Relaxed crystal structures

Lu2MoO6 (C2/c), relaxed in HSEsol:
{"group": "C2/c", "cell": {"a": 16.048, "b": 10.785, "c": 5.223, "beta": 108.56}, "sites": [["Lu", "4e", 0, 0.1053, 0.25], ["Lu", "4e", 0, 0.6371, 0.25], ["Lu", "8f", 0.1674, 0.1161, 0.8763], ["Mo", "8f", 0.1546, 0.3599, 0.4374], ["O", "8f", 0.0719, 0.2348, 0.5788], ["O", "8f", 0.0794, 0.4695, 0.4863], ["O", "8f", 0.0914, 0.0198, 0.078], ["O", "8f", 0.106, 0.281, 0.1255], ["O", "8f", 0.2287, 0.2954, 0.7435], ["O", "8f", 0.2372, 0.4492, 0.3636]]}
